Relaxed structures from a DFT study of a Si dangling bond (backed by three O) near the interface of SiO2 on Si(111) (model 2)

They can include metastable forms and reference structures, such as a clean host or a free molecule. Learned potentials proposed many of the starting structures, and made any amorphous part.

A periodic cell (H3O84Si183, charge +1), relaxed in r2SCAN:
270
Lattice="11.5491 0 0 0 13.3358 0 0.6041 -0.0856 30.1759" pbc="T T T"
Si 4.117 0.011 0.743
Si 2.173 3.243 0.813
Si 3.999 6.663 0.848
Si 0.05 0.012 0.863
Si 9.834 3.308 0.917
Si 0.191 6.859 0.885
Si 5.965 9.886 0.856
Si 6.021 3.298 0.978
Si 7.862 6.615 1.028
Si 2.005 9.97 0.962
Si 7.825 0.009 1.136
Si 9.94 9.934 1.053
Si 2.064 5.524 1.527
Si 2.094 12.264 1.464
Si 9.861 5.566 1.622
Si 3.992 8.874 1.637
Si 0.215 2.211 1.656
Si 4.079 2.182 1.678
Si 5.908 5.528 1.705
Si 7.917 8.86 1.698
Si 5.91 12.128 1.686
Si 7.927 2.242 1.835
Si 9.777 12.178 1.753
Si 0.219 8.889 2.055
Si 2.097 5.52 3.943
Si 2.107 12.225 3.9
Si 0.204 2.201 4.02
Si 4.047 2.183 4.033
Si 9.839 5.543 4.006
Si 4.027 8.874 4.011
Si 5.925 12.168 4.041
Si 7.898 2.221 4.149
Si 5.934 5.536 4.053
Si 7.899 8.877 4.054
Si 9.803 12.195 4.091
Si 0.202 8.867 4.32
Si 2.117 1.072 4.798
Si 5.957 1.067 4.829
Si 9.833 1.091 4.848
Si 0.195 4.419 4.805
Si 4.011 4.414 4.806
Si 7.891 4.463 4.84
Si 5.952 7.767 4.811
Si 3.988 11.095 4.799
Si 7.866 11.09 4.837
Si 2.153 7.711 4.852
Si 9.785 7.733 4.887
Si 0.212 11.144 4.857
Si 2.123 1.067 7.168
Si 5.959 1.074 7.18
Si 9.829 1.085 7.199
Si 0.203 4.408 7.167
Si 4.032 4.413 7.175
Si 7.894 4.443 7.197
Si 2.144 7.73 7.197
Si 9.797 7.739 7.228
Si 5.96 7.763 7.175
Si 0.209 11.124 7.204
Si 4.024 11.095 7.162
Si 7.884 11.091 7.179
Si 0.199 6.627 7.948
Si 5.956 9.988 7.948
Si 9.817 9.988 7.945
Si 0.199 -0.009 8.007
Si 2.119 3.283 7.959
Si 5.967 3.301 7.956
Si 9.818 3.311 7.964
Si 4.053 6.632 7.98
Si 7.865 6.651 8.006
Si 2.118 9.972 7.952
Si 4.042 13.305 7.984
Si 7.886 13.311 7.958
Si 7.884 -0.029 10.309
Si 2.132 3.269 10.32
Si 5.981 3.293 10.327
Si 9.826 3.299 10.323
Si 0.205 6.621 10.293
Si 4.045 6.644 10.328
Si 2.13 9.984 10.3
Si 5.982 9.992 10.303
Si 9.822 9.989 10.3
Si 4.059 -0.03 10.35
Si 11.744 -0.021 10.357
Si 7.872 6.648 10.354
Si 11.748 8.855 11.033
Si 4.064 2.189 11.149
Si 7.91 2.174 11.123
Si 11.742 2.194 11.139
Si 2.125 5.49 11.07
Si 5.943 5.514 11.108
Si 9.816 5.53 11.07
Si 4.06 8.892 11.078
Si 7.901 8.885 11.105
Si 2.125 12.2 11.113
Si 5.98 12.192 11.149
Si 9.795 12.21 11.105
Si 2.127 5.468 13.415
Si 9.814 5.528 13.41
Si 11.764 8.849 13.364
Si 4.079 8.921 13.424
Si 4.088 2.184 13.528
Si 7.939 2.157 13.492
Si 11.75 2.186 13.503
Si 5.923 5.512 13.45
Si 7.92 8.883 13.466
Si 2.121 12.208 13.467
Si 5.997 12.187 13.53
Si 9.78 12.216 13.461
Si 2.167 7.719 14.04
Si 7.873 4.412 14.136
Si 11.704 11.075 14.113
Si 11.716 4.421 14.223
Si 9.857 7.747 14.18
Si 5.974 7.754 14.169
Si 2.138 1.088 14.274
Si 6.022 1.065 14.333
Si 4.02 4.403 14.34
Si 4.034 11.137 14.317
Si 9.862 1.063 14.378
Si 7.918 11.072 14.365
Si 2.269 7.717 16.334
Si 7.844 4.424 16.445
Si 11.683 11.047 16.424
Si 9.929 7.737 16.524
Si 6.016 7.773 16.497
Si 2.156 1.096 16.638
Si 11.688 4.432 16.575
Si 6.105 1.073 16.713
Si 3.999 4.385 16.747
Si 4.029 11.214 16.717
Si 9.924 1.035 16.806
Si 7.958 11.034 16.773
Si 2.066 9.927 17.04
Si 7.961 6.64 17.189
Si 0.382 6.677 17.23
Si 4.122 6.67 17.347
Si 5.926 9.974 17.345
Si 1.973 3.301 17.439
Si 6.003 3.323 17.402
Si 9.697 3.355 17.36
Si 0.362 13.138 17.441
Si 4.113 0.179 17.55
Si 9.911 9.868 17.494
Si 7.998 13.243 17.613
O 1.618 9.622 18.624
O 7.934 6.613 18.831
H 6.134 3.39 18.889
O 9.307 3.601 18.955
O 4.066 6.931 18.995
O 0.685 12.647 18.998
O 1.622 3.265 19.063
O 4.152 0.631 19.155
Si 0.618 6.879 19.563
Si 5.585 9.677 19.618
Si 10.083 9.17 19.796
Si 8.26 -0.008 19.996
Si 2.382 9.615 20.009
O 3.974 9.602 19.971
Si 7.585 7.494 20.119
O 10.986 7.827 20.057
O 6.15 8.224 20.057
O 9.146 1.309 20.272
O 0.605 5.427 20.278
O 8.612 8.729 20.299
Si 9.484 2.878 20.386
Si 0.869 3.791 20.388
O 2.056 7.833 20.357
Si 3.541 6.907 20.506
O 6.294 10.813 20.521
Si 1.219 12.444 20.513
Si 3.808 0.525 20.741
O 11.05 3.035 20.737
O 6.835 0.05 20.789
O 3.345 5.352 20.826
O 1.884 10.937 20.786
O 9.025 12.102 20.754
O 2.218 0.311 20.889
O 10.713 10.197 20.868
O 7.549 6.429 21.309
O 4.435 12.473 21.268
Si 5.997 12.137 21.401
O 8.515 3.504 21.505
O 11.521 12.606 21.504
O 1.831 3.459 21.645
Si 10.291 11.573 21.604
O 4.36 1.734 21.668
O 4.209 7.512 21.819
Si 2.823 4.608 22.18
O 1.879 5.719 22.907
Si 7.601 6.459 22.914
Si 4.848 2.521 23.017
O 6.469 2.671 22.996
Si 7.889 3.461 23.002
O 4.072 3.975 22.982
O 6.295 11.908 22.962
O 5.093 9.547 23.071
Si 4.893 7.953 23.216
O 10.073 11.319 23.17
O 8.982 7.186 23.296
O 7.56 4.963 23.483
O 6.309 7.242 23.467
O 11.041 4.585 23.681
Si 5.938 10.65 23.91
O 9.034 2.875 24.009
Si 0.682 5.654 23.997
O 11.471 7.091 24.211
O 7.356 9.992 24.284
O 4.445 1.788 24.395
O 3.938 7.573 24.461
Si 10.444 3.4 24.647
Si 9.904 7.399 24.598
O 11.577 2.26 24.688
Si 10.637 11.594 24.669
O 11.305 13.055 24.792
O 11.784 10.536 25.128
O 9.587 8.868 25.16
O 5.026 11.096 25.158
O 2.222 0.797 25.275
O 1.471 5.114 25.301
Si 0.606 0.951 25.432
Si 8.445 9.972 25.464
O 9.291 11.359 25.572
O 9.415 6.382 25.75
Si 3.659 1.407 25.765
Si 3.907 7.557 26.087
O 10.223 3.97 26.165
O 2.585 10.786 26.201
Si 4.163 10.562 26.431
Si 1.024 10.562 26.549
O 4.606 0.415 26.637
O 2.405 7.205 26.569
O 4.399 8.983 26.646
O 3.379 2.695 26.704
O 4.9 6.444 26.688
Si 10.158 5.449 26.835
Si 1.582 5.826 26.752
O 7.544 9.696 26.778
O 11.865 1.05 27.018
O 11.605 6.066 27.191
O 0.743 9.211 27.41
O 12.028 11.8 27.42
O 6.958 12.786 27.561
O 4.705 11.378 27.708
O 9.731 13.101 27.68
O 2.335 4.86 27.779
Si 5.334 12.873 27.8
Si 11.331 13.166 27.935
Si 3.39 3.655 27.998
Si 5.311 5.877 28.147
O 4.872 4.311 28.183
O 9.339 5.503 28.223
O 6.89 6.092 28.309
Si 7.861 9.578 28.361
Si 8.372 12.556 28.358
O 8.649 8.151 28.485
O 8.627 10.974 28.714
Si 8.312 6.592 28.904
H 9.817 3.683 28.987
Si 0.791 8.959 29.012
O 4.97 0.091 29.28
O 11.812 0.049 29.445
O 2.932 2.905 29.351
O 10.417 3.081 29.446
O 4.572 6.656 29.362
O 6.587 9.558 29.37
O 0.793 7.387 29.491
O 2.176 9.653 29.543
O 11.025 9.695 29.642
O 8.238 0.096 29.693
H 6.734 3.174 29.67

A periodic cell (H3O84Si183, charge +1), relaxed in r2SCAN:
270
Lattice="11.5491 0 0 0 13.3358 0 0.6041 -0.0856 30.1759" pbc="T T T"
Si 4.109 -0.001 0.749
Si 2.162 3.239 0.803
Si 3.994 6.659 0.827
Si 5.96 9.883 0.842
Si 0.039 0.006 0.864
Si 9.82 3.305 0.921
Si 0.18 6.851 0.891
Si 6.01 3.289 0.983
Si 7.853 6.613 1.013
Si 1.993 9.961 0.964
Si 7.823 0.005 1.141
Si 9.93 9.926 1.059
Si 2.058 5.52 1.519
Si 2.082 12.256 1.467
Si 9.846 5.562 1.623
Si 3.986 8.868 1.626
Si 0.203 2.207 1.657
Si 4.064 2.175 1.677
Si 5.899 5.525 1.694
Si 7.905 8.854 1.698
Si 5.905 12.121 1.686
Si 7.915 2.236 1.845
Si 9.768 12.171 1.762
Si 0.208 8.881 2.061
Si 2.081 5.515 3.937
Si 2.09 12.218 3.904
Si 0.186 2.194 4.026
Si 4.029 2.176 4.035
Si 5.917 5.532 4.045
Si 9.821 5.536 4.007
Si 4.011 8.867 4.005
Si 5.911 12.159 4.043
Si 7.881 8.87 4.057
Si 9.786 12.186 4.1
Si 7.88 2.213 4.159
Si 0.185 8.859 4.325
Si 2.099 1.064 4.804
Si 5.937 1.057 4.836
Si 0.178 4.415 4.806
Si 3.993 4.411 4.801
Si 7.872 4.457 4.839
Si 5.934 7.761 4.814
Si 3.971 11.087 4.8
Si 7.848 11.081 4.848
Si 9.814 1.081 4.863
Si 2.138 7.704 4.854
Si 9.766 7.726 4.891
Si 0.196 11.135 4.863
Si 2.099 1.058 7.175
Si 5.933 1.063 7.19
Si 9.802 1.072 7.218
Si 0.18 4.405 7.17
Si 4.007 4.412 7.171
Si 7.869 4.437 7.194
Si 2.122 7.722 7.203
Si 9.773 7.73 7.233
Si 5.936 7.756 7.18
Si 0.185 11.113 7.209
Si 4 11.087 7.167
Si 7.858 11.081 7.194
Si 5.939 3.297 7.947
Si 0.178 -0.023 8.017
Si 2.096 3.278 7.957
Si 9.792 3.304 7.962
Si 0.175 6.624 7.963
Si 4.031 6.628 7.992
Si 7.84 6.643 8.009
Si 2.094 9.963 7.959
Si 5.926 9.98 7.962
Si 9.795 9.978 7.955
Si 4.015 13.293 7.998
Si 7.853 13.297 7.986
Si 2.105 3.263 10.316
Si 5.946 3.294 10.312
Si 9.794 3.291 10.317
Si 4.018 6.639 10.346
Si 11.726 6.62 10.315
Si 2.098 9.975 10.31
Si 5.944 9.98 10.322
Si 9.795 9.977 10.31
Si 7.841 13.29 10.349
Si 7.844 6.637 10.358
Si 4.025 13.294 10.371
Si 11.717 13.298 10.368
Si 4.038 2.187 11.144
Si 7.866 2.178 11.11
Si 11.713 2.183 11.123
Si 2.098 5.482 11.076
Si 5.917 5.506 11.12
Si 9.786 5.518 11.078
Si 4.019 8.889 11.105
Si 7.87 8.874 11.106
Si 11.722 8.857 11.069
Si 2.098 12.181 11.142
Si 9.769 12.194 11.119
Si 5.926 12.168 11.198
Si 2.098 5.447 13.417
Si 9.784 5.512 13.417
Si 11.733 8.859 13.412
Si 4.065 2.189 13.519
Si 7.878 2.173 13.469
Si 11.712 2.172 13.478
Si 5.896 5.505 13.466
Si 4.024 8.898 13.465
Si 7.888 8.87 13.461
Si 2.074 12.197 13.51
Si 9.743 12.207 13.473
Si 5.939 12.157 13.607
Si 2.12 7.686 14.083
Si 2.115 1.096 14.245
Si 7.843 4.414 14.18
Si 11.69 4.393 14.21
Si 9.822 7.735 14.176
Si 5.94 7.751 14.168
Si 11.66 11.089 14.204
Si 5.985 1.059 14.34
Si 9.79 1.08 14.317
Si 3.994 4.399 14.359
Si 7.892 11.049 14.373
Si 3.947 11.096 14.411
Si 2.211 7.584 16.383
Si 7.817 4.449 16.501
Si 11.672 4.388 16.548
Si 9.913 7.717 16.505
Si 5.974 7.779 16.487
Si 11.635 11.128 16.545
Si 2.142 1.122 16.591
Si 6.093 1.063 16.714
Si 9.794 1.094 16.706
Si 3.986 4.382 16.77
Si 7.969 11.01 16.766
Si 3.987 11.186 16.934
Si 1.879 9.762 17.07
Si 7.921 6.687 17.192
Si 11.834 6.591 17.283
Si 11.785 0.023 17.376
Si 5.984 3.311 17.431
Si 9.685 3.384 17.383
Si 4.135 6.657 17.417
Si 5.965 9.951 17.389
Si 1.965 3.296 17.463
Si 9.905 9.822 17.533
Si 4.087 0.235 17.579
Si 7.968 13.206 17.618
O 1.692 9.512 18.736
O 7.894 6.768 18.823
H 6.104 3.358 18.917
O 11.884 0.1 19.024
O 9.442 3.629 19.001
O 4.22 6.91 19.046
O 1.648 3.196 19.082
O 4.169 0.761 19.151
Si 2.837 10.532 19.211
Si 0.55 6.658 19.613
Si 5.685 9.755 19.682
Si 10.176 9.104 19.831
O 2.174 11.783 19.899
Si 8.296 -0.053 20.003
O 4.059 9.852 19.967
O 10.94 7.692 20.058
O 9.116 1.306 20.157
O 1.946 7.219 20.216
Si 7.627 7.577 20.174
O 6.199 8.334 20.238
O 11.883 5.178 20.258
Si 1.192 13.016 20.319
Si 9.548 2.823 20.402
Si 0.856 3.642 20.43
O 8.674 8.799 20.366
Si 3.47 6.761 20.479
O 6.346 10.963 20.516
Si 3.835 0.732 20.75
O 9.184 12.108 20.701
O 11.114 2.751 20.789
O 10.896 10.19 20.788
O 6.931 0.089 20.885
O 2.219 0.777 20.889
O 3.547 5.195 20.872
O 7.644 6.428 21.282
O 4.434 12.659 21.279
Si 5.982 12.238 21.445
O 8.594 3.455 21.532
Si 10.47 11.564 21.526
O 11.715 12.594 21.464
O 4.485 1.893 21.657
O 1.853 3.427 21.681
O 4.063 7.544 21.756
Si 2.865 4.566 22.203
O 1.889 5.708 22.852
Si 7.602 6.472 22.888
Si 7.959 3.471 23.027
O 5.101 9.527 23.02
O 6.23 11.922 22.995
Si 4.904 2.575 23.084
O 6.52 2.726 23.074
O 4.046 3.972 23.139
Si 4.826 7.934 23.122
O 10.224 11.311 23.09
O 6.23 7.172 23.342
O 8.925 7.274 23.322
O 7.658 4.986 23.478
O 11.061 4.579 23.662
Si 0.694 5.669 23.945
Si 5.923 10.615 23.894
O 9.079 2.867 24.046
O 11.459 7.096 24.155
O 7.358 9.98 24.259
O 4.503 1.735 24.402
O 3.935 7.585 24.432
Si 9.906 7.422 24.586
Si 10.693 11.593 24.618
O 11.631 2.269 24.702
Si 10.494 3.405 24.655
O 11.352 13.057 24.767
O 11.813 10.533 25.13
O 9.616 8.888 25.179
O 5.019 11.043 25.153
O 2.257 0.78 25.275
O 1.48 5.149 25.262
Si 0.643 0.945 25.428
Si 8.464 9.996 25.428
O 9.309 11.388 25.469
O 9.438 6.39 25.734
Si 3.695 1.383 25.766
Si 3.928 7.544 26.054
O 10.273 3.985 26.17
O 2.6 10.75 26.237
Si 4.181 10.524 26.443
O 2.427 7.211 26.56
Si 1.033 10.543 26.558
O 4.621 0.386 26.65
O 3.412 2.676 26.699
Si 1.598 5.835 26.72
O 4.909 6.415 26.657
O 4.433 8.949 26.655
Si 10.185 5.468 26.823
O 7.578 9.752 26.763
O 11.889 1.029 27.014
O 11.629 6.089 27.182
O 0.729 9.194 27.415
O 12.039 11.782 27.433
O 6.971 12.778 27.579
O 2.342 4.848 27.736
O 4.734 11.347 27.713
O 9.741 13.087 27.667
Si 5.346 12.847 27.81
Si 11.341 13.151 27.929
Si 3.397 3.649 27.982
Si 5.315 5.871 28.126
O 4.876 4.306 28.187
O 9.358 5.52 28.209
O 6.895 6.085 28.293
Si 7.872 9.593 28.346
Si 8.388 12.556 28.366
O 8.642 8.156 28.463
O 8.642 10.977 28.738
Si 8.315 6.597 28.883
H 9.831 3.706 28.983
Si 0.777 8.947 29.014
O 4.969 0.065 29.289
O 2.922 2.911 29.341
O 4.578 6.655 29.342
O 11.801 0.041 29.448
O 6.594 9.563 29.356
O 10.399 3.081 29.452
O 0.779 7.377 29.501
O 2.162 9.642 29.548
O 11.014 9.684 29.65
O 8.266 0.105 29.698
H 6.728 3.155 29.675

A periodic cell (H3O84Si183, net moment 1 μB), relaxed in r2SCAN:
270
Lattice="11.5491 0 0 0 13.3358 0 0.6041 -0.0856 30.1759" pbc="T T T"
Si 4.115 -0.002 0.737
Si 2.172 3.238 0.79
Si 3.999 6.66 0.823
Si 5.967 9.883 0.838
Si 0.045 0.009 0.855
Si 9.829 3.307 0.914
Si 0.188 6.852 0.884
Si 6.019 3.292 0.974
Si 7.86 6.613 1.007
Si 2.001 9.964 0.959
Si 7.828 0.006 1.131
Si 9.938 9.928 1.051
Si 2.065 5.519 1.513
Si 2.088 12.259 1.462
Si 0.214 2.209 1.649
Si 9.855 5.564 1.619
Si 3.993 8.87 1.623
Si 4.074 2.174 1.667
Si 5.906 5.527 1.69
Si 7.914 8.856 1.693
Si 5.912 12.123 1.681
Si 7.923 2.237 1.835
Si 9.775 12.173 1.754
Si 0.216 8.883 2.055
Si 2.091 5.518 3.933
Si 2.101 12.225 3.901
Si 0.199 2.201 4.018
Si 4.04 2.18 4.027
Si 5.927 5.537 4.042
Si 9.831 5.542 4.004
Si 4.021 8.872 4.002
Si 5.922 12.164 4.038
Si 7.892 2.219 4.15
Si 7.892 8.874 4.053
Si 9.797 12.192 4.093
Si 0.196 8.865 4.319
Si 2.11 1.071 4.803
Si 5.95 1.062 4.832
Si 0.189 4.421 4.804
Si 4.003 4.414 4.798
Si 7.883 4.462 4.836
Si 5.944 7.766 4.812
Si 3.982 11.093 4.798
Si 7.86 11.086 4.845
Si 9.828 1.089 4.852
Si 2.148 7.708 4.852
Si 9.778 7.732 4.891
Si 0.206 11.141 4.86
Si 2.113 1.069 7.175
Si 5.95 1.07 7.187
Si 9.82 1.084 7.205
Si 0.193 4.415 7.17
Si 4.02 4.417 7.168
Si 7.883 4.444 7.192
Si 2.135 7.729 7.2
Si 9.787 7.739 7.234
Si 5.949 7.763 7.178
Si 0.199 11.122 7.206
Si 4.013 11.095 7.164
Si 7.874 11.089 7.191
Si 5.952 3.304 7.947
Si 0.189 -0.013 8.013
Si 2.108 3.29 7.964
Si 9.806 3.313 7.962
Si 0.189 6.634 7.967
Si 4.043 6.633 7.989
Si 7.854 6.651 8.009
Si 2.108 9.971 7.958
Si 5.941 9.988 7.959
Si 9.811 9.987 7.959
Si 4.03 13.303 7.994
Si 7.878 13.308 7.978
Si 2.117 3.282 10.327
Si 5.96 3.302 10.312
Si 9.809 3.304 10.319
Si 4.032 6.649 10.34
Si 11.741 6.635 10.32
Si 2.115 9.986 10.309
Si 5.96 9.991 10.318
Si 9.815 9.987 10.316
Si 7.875 13.303 10.337
Si 11.733 -0.026 10.363
Si 7.859 6.649 10.359
Si 4.043 13.303 10.364
Si 4.05 2.195 11.143
Si 7.883 2.188 11.111
Si 11.727 2.193 11.128
Si 2.112 5.504 11.095
Si 5.93 5.516 11.118
Si 9.801 5.531 11.081
Si 4.036 8.894 11.103
Si 7.886 8.886 11.109
Si 11.742 8.87 11.081
Si 2.11 12.195 11.136
Si 9.793 12.202 11.135
Si 5.963 12.189 11.172
Si 2.111 5.489 13.445
Si 9.799 5.529 13.421
Si 11.761 8.874 13.427
Si 4.074 2.196 13.517
Si 7.893 2.185 13.472
Si 11.727 2.183 13.484
Si 5.907 5.518 13.464
Si 4.042 8.926 13.454
Si 7.904 8.882 13.465
Si 2.107 12.203 13.496
Si 9.783 12.203 13.499
Si 5.976 12.177 13.558
Si 2.147 7.728 14.142
Si 2.127 1.098 14.248
Si 7.855 4.428 14.176
Si 11.705 4.408 14.214
Si 5.949 7.766 14.163
Si 9.842 7.752 14.181
Si 11.71 11.093 14.244
Si 5.998 1.067 14.33
Si 9.803 1.085 14.322
Si 4.003 4.407 14.352
Si 4.01 11.135 14.37
Si 7.907 11.062 14.379
Si 7.814 4.461 16.498
Si 2.202 7.699 16.457
Si 9.916 7.726 16.513
Si 5.965 7.788 16.484
Si 2.143 1.111 16.598
Si 11.672 4.4 16.553
Si 11.699 11.089 16.595
Si 6.067 1.061 16.709
Si 9.798 1.087 16.712
Si 3.981 4.387 16.758
Si 7.95 10.997 16.782
Si 3.99 11.181 16.778
Si 7.917 6.703 17.184
Si 11.849 6.605 17.277
Si 2.035 9.888 17.257
Si 11.785 -0.006 17.374
Si 5.978 3.312 17.412
Si 9.681 3.381 17.363
Si 4.117 6.663 17.397
Si 5.913 9.967 17.37
Si 1.962 3.29 17.451
Si 9.91 9.839 17.527
Si 4.077 0.163 17.556
Si 7.951 13.208 17.601
O 7.897 6.795 18.817
O 1.667 9.519 18.838
H 6.1 3.363 18.899
O 11.884 0.069 19.021
O 9.421 3.619 18.984
O 4.252 6.852 19.039
O 4.165 0.667 19.145
O 1.645 3.211 19.076
Si 0.552 6.663 19.606
Si 5.564 9.766 19.658
Si 10.174 9.116 19.822
Si 8.251 -0.052 19.989
O 3.977 9.808 19.987
O 2.115 11.723 20.008
O 10.977 7.726 20.08
O 9.087 1.297 20.166
O 1.973 7.187 20.213
Si 7.603 7.613 20.158
O 6.184 8.374 20.204
Si 2.393 10.127 20.166
O 11.872 5.185 20.263
Si 1.165 12.987 20.339
Si 9.53 2.815 20.381
Si 0.838 3.643 20.416
O 8.683 8.799 20.387
Si 3.497 6.71 20.461
O 6.263 10.982 20.465
Si 3.804 0.705 20.734
O 9.116 12.103 20.714
O 11.095 2.75 20.767
O 10.881 10.229 20.774
O 6.882 0.096 20.868
O 2.19 0.777 20.87
O 3.545 5.146 20.863
O 7.592 6.459 21.27
Si 5.943 12.235 21.427
O 4.392 12.666 21.359
O 8.582 3.459 21.513
Si 10.424 11.591 21.522
O 11.632 12.661 21.479
O 4.457 1.894 21.62
O 1.818 3.417 21.684
O 4.093 7.478 21.753
Si 2.848 4.54 22.195
O 1.888 5.697 22.847
Si 7.592 6.473 22.873
O 6.503 2.718 23.05
Si 7.94 3.467 23.002
O 5.082 9.505 23.013
O 6.25 11.889 22.966
Si 4.886 2.553 23.05
O 4.022 3.947 23.142
Si 4.827 7.909 23.117
O 10.197 11.304 23.088
O 8.932 7.253 23.303
O 6.239 7.176 23.381
O 7.64 4.982 23.453
O 11.049 4.575 23.654
Si 0.69 5.659 23.933
Si 5.919 10.596 23.869
O 9.059 2.867 24.03
O 11.46 7.088 24.151
O 7.348 9.953 24.253
O 4.498 1.707 24.375
O 3.921 7.567 24.422
Si 10.475 3.4 24.638
Si 9.904 7.411 24.57
Si 10.676 11.586 24.609
O 11.611 2.261 24.689
O 11.336 13.049 24.77
O 11.801 10.531 25.125
O 5.018 11.036 25.131
O 9.61 8.875 25.166
O 2.246 0.781 25.265
O 1.469 5.134 25.254
Si 0.631 0.942 25.416
Si 8.455 9.98 25.417
O 9.297 11.373 25.47
Si 3.692 1.374 25.743
O 9.436 6.383 25.725
Si 3.917 7.536 26.042
O 10.258 3.975 26.158
O 2.596 10.758 26.218
Si 4.177 10.522 26.419
Si 1.031 10.546 26.546
O 4.614 0.377 26.635
O 2.42 7.197 26.553
O 4.416 8.945 26.638
O 3.425 2.67 26.681
Si 1.592 5.82 26.71
O 4.906 6.417 26.653
Si 10.179 5.457 26.811
O 7.572 9.736 26.756
O 11.885 1.031 27.005
O 11.624 6.069 27.18
O 0.738 9.196 27.408
O 12.041 11.782 27.427
O 6.97 12.775 27.566
O 2.343 4.834 27.723
O 4.735 11.339 27.693
O 9.741 13.085 27.659
Si 5.344 12.839 27.794
Si 11.341 13.152 27.92
Si 3.403 3.64 27.966
Si 5.314 5.871 28.119
O 4.879 4.304 28.175
O 9.351 5.513 28.198
O 6.893 6.09 28.29
Si 7.872 9.587 28.337
Si 8.387 12.551 28.354
O 8.647 8.153 28.458
O 8.643 10.973 28.722
Si 8.316 6.594 28.877
H 9.842 3.711 28.976
Si 0.786 8.95 29.007
O 4.969 0.055 29.274
O 2.934 2.903 29.328
O 4.576 6.652 29.337
O 11.803 0.044 29.438
O 10.409 3.084 29.443
O 6.598 9.56 29.352
O 0.787 7.38 29.493
O 2.17 9.645 29.541
O 11.022 9.686 29.641
O 8.265 0.1 29.686
H 6.736 3.163 29.666
